Relaxed surfaces of BiZnLiSO6 (Pnma)

Miller indices refer to the conventional cell with roughly a = 11.9 Å, b = 5.3 Å, c = 7.8 Å. A slab's termination, or an adsorbate's site, needn't be the most stable one. Unless it was free, the lattice is the bulk crystal's, which may come from another functional.

A (101) slab (8 Bi, 8 Li, 48 O, 8 S and 8 Zn atoms), relaxed in PBEsol with the first 32 atoms held:
80
Lattice="5.2922 0 0 0 14.3475 0 0 0 26.956" pbc="T T F"
O 0.018 5.057 11.275
O 2.629 5.057 11.275
O 2.664 12.058 11.386
O 5.275 12.058 11.386
Zn 1.323 6.516 11.493
Li 1.323 13.498 11.572
S 3.969 1.125 12.062
O 3.969 2.581 12.279
S 3.969 8.446 12.289
O 2.735 0.502 12.638
O 5.203 0.502 12.638
O 2.735 7.665 12.622
O 5.203 7.665 12.622
Li 3.969 4.637 12.665
Zn 3.969 11.661 12.807
O 3.969 9.656 13.179
O 1.323 3.067 13.777
Zn 1.323 1.063 14.149
O 0.089 5.058 14.334
O 2.557 5.058 14.334
Li 1.323 8.087 14.291
O 0.089 12.221 14.318
O 2.557 12.221 14.318
S 1.323 4.278 14.667
O 1.323 10.143 14.677
S 1.323 11.599 14.894
Li 3.969 13.573 15.385
Zn 3.969 6.208 15.463
O 0.018 0.666 15.57
O 2.629 0.666 15.57
O 2.664 7.667 15.681
O 5.275 7.667 15.681
O 1.323 13.278 7.047
O 0.098 0.876 7.808
O 2.548 0.876 7.808
O 0.096 7.996 7.863
O 2.55 7.996 7.863
Zn 1.323 11.597 7.912
S 1.323 0.088 8.048
Li 1.323 4.086 7.983
O 1.323 5.942 8.321
S 1.323 7.442 8.437
Li 3.969 9.186 8.625
Zn 3.969 1.969 8.869
O 2.653 10.797 8.987
O 5.285 10.797 8.987
O 2.679 3.459 9.107
O 5.259 3.459 9.107
O 1.323 13.834 9.417
Bi 3.969 5.196 9.529
Bi 3.969 12.457 9.704
O 1.323 7.752 9.942
O 3.969 0.816 10.591
Bi 1.323 10.378 10.723
Bi 1.323 3.354 10.88
O 3.969 8.868 10.879
O 1.323 3.856 16.077
Bi 3.969 9.37 16.076
Bi 3.969 2.346 16.233
O 1.323 11.908 16.365
O 3.969 4.971 17.014
Bi 1.323 0.266 17.252
Bi 1.323 7.528 17.427
O 3.969 13.237 17.539
O 0.033 9.265 17.849
O 2.613 9.265 17.849
O 0.007 1.927 17.969
O 2.639 1.927 17.969
Zn 1.323 10.755 18.087
Li 1.323 3.537 18.331
S 3.969 5.281 18.519
O 3.969 6.781 18.635
S 3.969 12.636 18.908
Zn 3.969 1.127 19.044
Li 3.969 8.638 18.973
O 2.742 4.728 19.093
O 5.196 4.728 19.093
O 2.745 11.847 19.148
O 5.194 11.847 19.148
O 3.969 13.793 19.909

A (100) slab (8 Bi, 8 Li, 48 O, 8 S and 8 Zn atoms), relaxed in PBEsol with the first 32 atoms held:
80
Lattice="7.8007 0 0 0 10.5844 0 0 0 27.4805" pbc="T T F"
Li 2.28 1.323 11.735
Li 2.28 6.615 11.735
Zn 5.483 1.323 11.939
Bi 0.094 3.969 11.859
Zn 5.483 6.615 11.939
Bi 0.094 9.261 11.859
O 3.91 2.735 12.289
O 3.91 5.203 12.289
O 3.91 8.027 12.289
O 3.91 10.495 12.289
S 3.765 3.969 13.126
S 3.765 9.261 13.126
O 0.838 1.323 13.251
O 0.838 6.615 13.251
O 2.36 3.969 13.657
O 2.36 9.261 13.657
O 6.26 1.323 13.823
O 6.26 6.615 13.823
O 4.738 3.969 14.23
O 4.738 9.261 14.23
S 7.665 1.323 14.355
S 7.665 6.615 14.355
O 0.01 0.089 15.191
O 0.01 2.557 15.191
O 0.01 5.381 15.191
O 0.01 7.849 15.191
Zn 1.583 3.969 15.542
Zn 1.583 9.261 15.542
Bi 3.994 1.323 15.622
Bi 3.994 6.615 15.622
Li 6.18 3.969 15.745
Li 6.18 9.261 15.745
O 2.851 1.209 7.966
O 2.851 6.501 7.966
O 5.333 1.13 8.13
O 5.333 6.422 8.13
S 4.029 0.906 8.764
S 4.029 6.198 8.764
O 4.009 4.647 9.083
O 4.009 9.939 9.083
Bi 7.701 1.265 9.547
Bi 7.701 6.557 9.547
Zn 2.506 3.87 9.84
Zn 2.506 9.162 9.84
O 3.966 1.626 10.077
Li 5.372 3.834 10.088
O 3.966 6.918 10.077
Li 5.372 9.126 10.088
O 1.331 2.653 10.6
O 1.326 5.261 10.623
O 1.331 7.946 10.6
O 1.326 10.553 10.623
O 6.545 2.582 10.84
O 6.468 5.258 10.816
O 6.545 7.874 10.84
O 6.468 10.55 10.816
O 2.644 5.228 16.64
O 2.644 10.52 16.64
O 2.568 2.611 16.664
O 2.568 7.904 16.664
O 5.232 0.007 16.881
O 5.226 2.615 16.858
O 5.232 5.299 16.881
O 5.226 7.907 16.858
Li 1.472 1.187 17.392
O 0.066 4.272 17.403
Li 1.472 6.48 17.392
O 0.066 9.564 17.403
Zn 6.406 1.223 17.64
Zn 6.406 6.516 17.64
Bi 3.801 3.911 17.934
Bi 3.801 9.203 17.934
O 0.108 2.001 18.398
O 0.108 7.293 18.398
S 0.128 3.552 18.717
S 0.128 8.844 18.717
O 1.433 3.776 19.351
O 1.433 9.068 19.351
O 6.752 3.855 19.515
O 6.752 9.147 19.515

A (212) slab (16 Bi, 16 Li, 96 O, 16 S and 16 Zn atoms), relaxed in PBEsol with the first 72 atoms held:
160
Lattice="13.1484 0 0 -4.628 13.5806 0 0 0 26.326" pbc="T T F"
O 0.29 2.345 11.14
O 8.995 5.644 11.09
O 6.692 12.427 11.104
O -2.012 9.128 11.154
Li 2.394 1.634 11.304
O 5.41 7.178 11.298
O 9.223 10.58 11.329
S 5.613 11.401 11.263
O 7.752 0.58 11.375
Zn 0.058 8.619 11.372
O 6.19 10.06 11.447
Bi 5.821 1.656 11.53
S 8.087 4.51 11.456
Zn 8.762 12.54 11.646
Bi 3.619 8.377 11.664
Li 11.098 5.916 11.767
Li 7.046 8.179 11.775
Zn 9.382 1.555 11.896
Bi 1.377 5.718 11.878
Bi -0.826 12.439 12.012
O -1.194 4.035 12.095
S -3.092 9.585 12.086
O 8.921 3.515 12.213
Zn 4.938 5.476 12.17
O -0.414 6.917 12.244
Li 2.602 12.461 12.238
O -2.756 13.515 12.167
S -0.617 2.694 12.279
O 11.452 1.668 12.438
O 7.008 4.967 12.388
O 4.706 11.75 12.402
O 9.15 8.451 12.452
O 3.308 6.462 12.672
O 0.519 10.001 12.798
O 0.966 13.425 12.785
O 3.25 2.442 13.034
O -2.514 10.202 13.292
O 0.217 2.643 13.528
O 8.29 12.799 13.541
O 10.576 6.182 13.654
O 9.178 0.893 13.924
O 4.734 4.192 13.874
O 6.876 7.676 13.938
O 2.432 10.975 13.888
S 1.353 9.949 14.047
Li 11.282 0.183 14.088
O 1.15 5.726 14.082
O 4.963 9.128 14.113
S 3.827 3.058 14.24
Zn 8.946 7.167 14.156
O 1.93 8.608 14.231
O -1.136 12.709 14.159
Bi 1.561 0.204 14.314
Bi -0.642 6.925 14.448
Zn 4.502 11.088 14.43
Li 6.838 4.464 14.551
Li 2.786 6.727 14.559
Zn 5.122 0.103 14.68
Bi 10.265 4.267 14.662
Bi 8.063 10.987 14.796
O 7.694 2.584 14.879
S 5.797 8.133 14.87
O 4.661 2.064 14.997
Zn 0.678 4.024 14.954
O 8.474 5.465 15.028
Li -1.659 11.009 15.022
O 6.132 12.063 14.951
S 8.271 1.242 15.063
O 7.192 0.216 15.222
O 2.748 3.515 15.172
O 4.889 6.999 15.236
O 0.445 10.298 15.186
O -1.428 5.456 7.58
O -3.698 12.082 7.613
O 8.459 2.229 8.024
O 5.98 9.227 8.196
O 2.487 0.278 8.314
O 2.358 10.49 8.431
O 0.585 12.102 8.435
O 12.076 2.272 8.484
O 4.563 3.699 8.479
O -0.09 7.31 8.541
O 9.728 8.991 8.464
Li 6.576 3.01 8.597
S -3.033 12.722 8.744
S -0.866 6.086 8.76
Zn 4.259 9.988 8.766
Bi 10.191 3.139 8.876
Zn 4.39 0.268 8.974
Li -1.806 9.93 9.045
Bi 7.985 9.976 8.982
Li 2.021 7.285 9.069
Bi 5.734 7.253 9.109
Bi 8.11 0.416 9.168
Zn 0.396 3.202 9.172
O 3.102 5.523 9.204
O 6.092 1.296 9.308
S 1.261 11.069 9.278
O 3.83 8.228 9.433
O 2.38 3.198 9.502
S 3.57 4.146 9.462
O 0.032 5.119 9.526
Zn 9.544 7.418 9.543
O -2.197 11.763 9.52
Li 11.923 0.702 9.58
O 0.258 10.01 9.635
O -4.117 13.263 9.685
O -2.01 6.364 9.765
O 7.705 8.016 9.908
O 10.004 1.345 10.043
O 4.788 11.463 10.004
O 7.491 3.892 10.253
O 1.817 11.667 10.508
O 4.021 0.714 10.816
O 4.19 4.078 10.845
O 1.694 7.663 10.91
O -0.958 4.98 15.416
O 9.694 8.566 15.481
O -3.286 11.929 15.51
O 12.067 0.976 15.818
O 6.393 8.751 16.073
O 9.096 1.18 16.322
O 3.88 11.298 16.283
O 6.179 4.627 16.418
O 2.745 6.28 16.561
O 0.225 12.961 16.641
O 0.477 2.633 16.691
Li 1.961 11.941 16.746
O 2.933 0.88 16.806
Zn 4.34 5.226 16.783
O 0.704 7.525 16.8
O -1.644 9.446 16.824
O 10.054 4.416 16.893
S -2.835 8.498 16.864
S -0.525 1.575 17.048
O 7.792 11.347 17.018
O -2.367 7.12 17.122
Bi 8.15 5.39 17.217
Zn 0.34 9.441 17.154
Bi 5.774 12.228 17.158
Li 2.542 2.714 17.281
Bi 5.899 2.667 17.344
Li -1.285 5.358 17.257
Bi 3.693 9.505 17.45
Zn -3.654 12.376 17.352
Zn 9.625 2.656 17.56
S 1.601 6.557 17.566
S -0.859 13.502 17.582
Li 7.308 9.633 17.729
O 0.826 5.333 17.785
O 9.321 8.944 17.847
O 1.808 10.371 17.842
O 0.151 0.542 17.891
O 11.526 2.153 17.895
O 4.156 3.653 17.862
O -1.752 12.366 18.012
O 7.904 3.416 18.13
O 5.425 10.414 18.302
O 4.434 0.561 18.713
O 2.164 7.187 18.746

A (001) slab (8 Bi, 8 Li, 48 O, 8 S and 8 Zn atoms), relaxed in PBEsol with the first 40 atoms held:
80
Lattice="5.2922 0 0 0 12.0416 0 0 0 30.7967" pbc="T T F"
Li 3.969 11.036 11.828
Zn 1.323 1.209 11.866
O 1.323 9.114 11.908
O 0.018 6.124 12.107
O 2.629 6.124 12.107
O 3.969 3.5 12.61
S 1.323 9.646 13.313
O 2.735 1.56 13.438
O 5.203 1.56 13.438
Bi 1.323 4.892 13.354
Bi 3.969 7.15 13.542
O 0.089 10.482 13.458
O 2.557 10.482 13.458
S 3.969 2.396 13.584
O 1.323 8.542 14.286
O 2.664 5.918 14.79
O 5.275 5.918 14.79
O 3.969 2.928 14.988
Zn 3.969 10.833 15.031
Li 1.323 1.005 15.068
Li 1.323 7.026 15.728
Zn 3.969 4.812 15.766
O 3.969 8.948 15.808
O 2.664 11.939 16.007
O 5.275 11.939 16.007
O 1.323 2.521 16.51
S 3.969 8.417 17.213
Bi 3.969 1.129 17.255
O 0.089 4.461 17.339
O 2.557 4.461 17.339
O 2.735 7.58 17.358
O 5.203 7.58 17.358
Bi 1.323 10.912 17.442
S 1.323 3.625 17.484
O 3.969 9.521 18.187
O 0.018 0.103 18.69
O 2.629 0.103 18.69
O 1.323 3.093 18.889
Zn 1.323 7.23 18.931
Li 3.969 5.015 18.969
Li 1.323 1.053 7.629
O 3.969 8.764 7.83
Zn 3.969 10.646 7.78
O 2.655 11.937 8.175
O 5.283 11.937 8.175
O 1.323 2.374 8.893
S 3.969 8.381 9.321
Bi 3.969 1.19 9.507
O 0.091 4.353 9.593
O 2.555 4.353 9.593
O 2.738 7.633 9.592
O 5.2 7.633 9.592
Bi 1.323 10.877 9.715
S 1.323 3.595 9.795
O 3.969 9.701 10.061
O 0.005 0.102 10.875
O 2.642 0.102 10.875
Li 3.969 5.05 10.959
Zn 1.323 7.157 11.078
O 1.323 3.051 11.219
O 1.323 9.072 19.577
Zn 1.323 1.136 19.719
Li 3.969 11.071 19.838
O 0.005 6.123 19.922
O 2.642 6.123 19.922
O 3.969 3.68 20.735
S 1.323 9.616 21.001
Bi 1.323 4.857 21.082
O 2.738 1.612 21.205
O 5.2 1.612 21.205
O 0.091 10.374 21.204
O 2.555 10.374 21.204
Bi 3.969 7.211 21.29
S 3.969 2.36 21.476
O 1.323 8.395 21.904
O 2.655 5.917 22.622
O 5.283 5.917 22.622
O 3.969 2.743 22.966
Zn 3.969 4.625 23.017
Li 1.323 7.074 23.168
